Relaxed crystal structures

Cu2ZnGeSe2S2 (Pmn21), relaxed in r2SCAN+rVV10:
{"group": "Pmn2_1", "cell": {"a": 7.643, "b": 6.61, "c": 6.288}, "sites": [["Cu", "4b", 0.2488, 0.1896, 0], ["Zn", "2a", 0, 0.3543, 0.485], ["Ge", "2a", 0, 0.6619, 0.9892], ["Se", "4b", 0.2484, 0.8392, 0.1203], ["S", "2a", 0, 0.3422, 0.1131], ["S", "2a", 0, 0.6777, 0.6286]]}

Cu2ZnGeTe2S2 (Pmn21), relaxed in r2SCAN+rVV10:
{"group": "Pmn2_1", "cell": {"a": 8.021, "b": 6.837, "c": 6.504}, "sites": [["Cu", "4b", 0.2497, 0.2048, 0], ["Zn", "2a", 0, 0.3681, 0.4563], ["Ge", "2a", 0, 0.6496, 0.9647], ["Te", "4b", 0.2522, 0.8371, 0.1096], ["S", "2a", 0, 0.3417, 0.096], ["S", "2a", 0, 0.6757, 0.612]]}
